Relaxed structures: P63/mmc BN(0001) on Pnnm OsP2(010)

8 cells of BN(0001) on 3 of OsP2(010), with [11-20] along [100]; the film is strained by +1.7% and +1.5% in the plane and +0.6% along its normal. The learned potential PET-MAD placed the film on the substrate, for up to three pairs of terminations. DFT then relaxed up to 6 Å on each side of the interface, with the rest of the substrate held and the rest of the film rigid, and the same atoms of each slab alone.

The interface (48 B, 48 N, 24 Os and 48 P atoms), relaxed in r2SCAN+rVV10:
168
Lattice="0 5.088 0 -8.7936 0 0 0 0 56" pbc="T T F"
P -5.863 4.272 6.97
P -2.932 4.272 6.97
P -0.001 4.272 6.97
Os -7.331 2.612 7.831
Os -4.4 2.612 7.831
Os -1.469 2.612 7.831
P -5.862 0.875 8.458
P -2.931 0.875 8.458
P 0 0.875 8.458
P -7.326 3.369 9.92
P -4.395 3.369 9.92
P -1.464 3.369 9.92
Os -5.862 0.004 10.676
Os -2.931 0.004 10.676
Os 0.001 0.004 10.676
P -7.326 1.694 11.412
P -4.394 1.694 11.412
P -1.463 1.694 11.412
P -5.862 4.26 12.863
P -2.931 4.26 12.863
P 0 4.26 12.863
Os -7.328 2.544 13.611
Os -4.397 2.544 13.611
Os -1.466 2.544 13.611
P -5.862 0.828 14.36
P -2.931 0.828 14.36
P 0 0.828 14.36
P -7.328 3.372 15.81
P -4.397 3.372 15.81
P -1.466 3.372 15.81
Os -5.862 0 16.559
Os -2.931 0 16.559
Os 0 0 16.559
P -7.328 1.716 17.307
P -4.397 1.716 17.307
P -1.466 1.716 17.307
P -5.862 4.26 18.758
P -2.931 4.26 18.758
P 0 4.26 18.758
Os -7.328 2.544 19.506
Os -4.397 2.544 19.506
Os -1.466 2.544 19.506
P -5.862 0.828 20.254
P -2.931 0.828 20.254
P 0 0.828 20.254
P -7.328 3.372 21.705
P -4.397 3.372 21.705
P -1.466 3.372 21.705
Os -5.862 0 22.453
Os -2.931 0 22.453
Os 0 0 22.453
P -7.328 1.716 23.201
P -4.397 1.716 23.201
P -1.466 1.716 23.201
P -2.931 4.245 24.649
P 0.001 4.246 24.65
P -5.862 4.246 24.65
Os -7.328 2.542 25.394
Os -4.397 2.543 25.392
Os -1.465 2.542 25.392
P -5.862 0.829 26.149
P -2.931 0.828 26.146
P 0.001 0.828 26.149
P -7.329 3.385 27.619
P -4.395 3.386 27.614
P -1.467 3.387 27.613
Os -5.862 0.073 28.225
Os -2.931 0.076 28.223
Os -0.001 0.073 28.226
P -7.328 1.736 29.137
P -4.393 1.744 29.132
P -1.47 1.745 29.131
N -2.947 0.233 32.403
B -1.479 0.234 32.436
B -3.683 1.506 32.431
N -2.948 2.776 32.431
B -1.482 2.774 32.435
N -5.147 4.048 32.425
B -3.68 4.046 32.419
N -0.748 4.048 32.425
N -7.344 0.232 32.465
B -5.879 0.234 32.461
B -8.077 1.506 32.479
N -5.148 1.503 32.48
N -0.748 1.503 32.48
N -7.345 2.778 32.501
B -5.88 2.775 32.468
B -8.075 4.047 32.465
B -7.339 0.234 35.663
N -5.873 0.234 35.661
B -2.942 0.234 35.658
N -1.476 0.233 35.659
N -8.072 1.506 35.664
B -5.141 1.506 35.66
N -3.674 1.506 35.658
B -0.744 1.506 35.66
B -7.339 2.778 35.662
N -5.873 2.778 35.662
B -2.942 2.778 35.658
N -1.476 2.778 35.66
N -8.071 4.05 35.663
B -5.141 4.05 35.66
N -3.674 4.05 35.657
B -0.744 4.05 35.661
N -7.351 0.232 38.899
B -5.885 0.233 38.9
N -2.954 0.232 38.899
B -1.488 0.233 38.9
B -8.083 1.504 38.9
N -5.152 1.504 38.899
B -3.686 1.504 38.9
N -0.756 1.504 38.899
N -7.351 2.776 38.899
B -5.885 2.776 38.9
N -2.954 2.776 38.899
B -1.488 2.776 38.9
B -8.083 4.048 38.9
N -5.152 4.048 38.899
B -3.686 4.048 38.9
N -0.756 4.048 38.899
B -7.352 0.234 42.154
N -5.886 0.234 42.154
B -2.955 0.234 42.154
N -1.489 0.234 42.154
N -8.084 1.506 42.154
B -5.154 1.506 42.154
N -3.687 1.506 42.154
B -0.757 1.506 42.154
B -7.352 2.778 42.154
N -5.886 2.778 42.154
B -2.955 2.778 42.154
N -1.489 2.778 42.154
N -8.084 4.05 42.154
B -5.154 4.05 42.154
N -3.687 4.05 42.154
B -0.757 4.05 42.154
N -7.348 0.222 45.542
B -5.882 0.223 45.542
N -2.952 0.222 45.542
B -1.485 0.223 45.542
B -8.081 1.495 45.542
N -5.15 1.494 45.542
B -3.684 1.495 45.542
N -0.753 1.494 45.542
N -7.348 2.766 45.542
B -5.882 2.767 45.542
N -2.952 2.766 45.542
B -1.485 2.767 45.542
B -8.081 4.039 45.542
N -5.15 4.038 45.542
B -3.684 4.039 45.542
N -0.753 4.038 45.542
B -7.34 0.229 48.902
N -5.874 0.229 48.904
B -2.943 0.229 48.902
N -1.477 0.229 48.904
N -8.073 1.501 48.904
B -5.142 1.501 48.902
N -3.676 1.501 48.904
B -0.745 1.501 48.902
B -7.34 2.773 48.902
N -5.874 2.773 48.904
B -2.943 2.773 48.902
N -1.477 2.773 48.904
N -8.073 4.045 48.904
B -5.142 4.045 48.902
N -3.676 4.045 48.904
B -0.745 4.045 48.902

The strained slab of P63/mmc BN(0001) alone (48 B and 48 N atoms), relaxed in r2SCAN+rVV10:
96
Lattice="0 5.088 0 -8.7936 0 0 0 0 30.24" pbc="T T F"
N -7.332 0.223 6.742
B -5.866 0.224 6.743
N -2.936 0.223 6.742
B -1.469 0.223 6.743
B -8.064 1.494 6.744
N -5.134 1.496 6.743
B -3.667 1.495 6.743
N -0.737 1.495 6.743
N -7.332 2.767 6.742
B -5.866 2.768 6.743
N -2.936 2.768 6.742
B -1.469 2.767 6.744
B -8.064 4.038 6.743
N -5.134 4.04 6.742
B -3.668 4.039 6.743
N -0.737 4.039 6.742
B -7.342 0.229 10.099
N -5.876 0.229 10.1
B -2.945 0.229 10.1
N -1.479 0.229 10.1
N -8.074 1.501 10.1
B -5.144 1.501 10.1
N -3.678 1.501 10.1
B -0.747 1.501 10.1
B -7.342 2.773 10.1
N -5.876 2.773 10.1
B -2.945 2.773 10.1
N -1.479 2.773 10.1
N -8.074 4.045 10.1
B -5.144 4.045 10.1
N -3.678 4.045 10.1
B -0.747 4.046 10.1
N -7.345 0.232 13.493
B -5.879 0.232 13.494
N -2.948 0.232 13.493
B -1.482 0.232 13.494
B -8.077 1.504 13.494
N -5.147 1.504 13.493
B -3.681 1.504 13.494
N -0.75 1.504 13.493
N -7.345 2.776 13.493
B -5.879 2.776 13.494
N -2.948 2.776 13.493
B -1.482 2.776 13.494
B -8.077 4.048 13.494
N -5.147 4.048 13.493
B -3.681 4.048 13.494
N -0.75 4.048 13.493
B -7.346 0.233 16.748
N -5.88 0.233 16.748
B -2.949 0.233 16.748
N -1.483 0.233 16.748
N -8.079 1.505 16.748
B -5.148 1.505 16.748
N -3.682 1.505 16.748
B -0.751 1.505 16.748
B -7.346 2.777 16.748
N -5.88 2.777 16.748
B -2.949 2.777 16.748
N -1.483 2.777 16.748
N -8.079 4.049 16.748
B -5.148 4.049 16.748
N -3.682 4.049 16.748
B -0.751 4.049 16.748
N -7.343 0.222 20.136
B -5.877 0.223 20.136
N -2.946 0.222 20.136
B -1.48 0.223 20.136
B -8.075 1.494 20.136
N -5.144 1.494 20.136
B -3.678 1.494 20.136
N -0.748 1.494 20.136
N -7.343 2.766 20.136
B -5.877 2.767 20.136
N -2.946 2.766 20.136
B -1.48 2.767 20.136
B -8.075 4.038 20.136
N -5.144 4.038 20.136
B -3.678 4.038 20.136
N -0.748 4.038 20.136
B -7.334 0.229 23.496
N -5.868 0.229 23.498
B -2.938 0.229 23.496
N -1.472 0.229 23.498
N -8.067 1.501 23.498
B -5.136 1.501 23.496
N -3.67 1.501 23.498
B -0.739 1.501 23.496
B -7.334 2.773 23.496
N -5.868 2.773 23.498
B -2.938 2.773 23.496
N -1.472 2.773 23.498
N -8.067 4.045 23.498
B -5.136 4.045 23.496
N -3.67 4.045 23.498
B -0.739 4.045 23.496
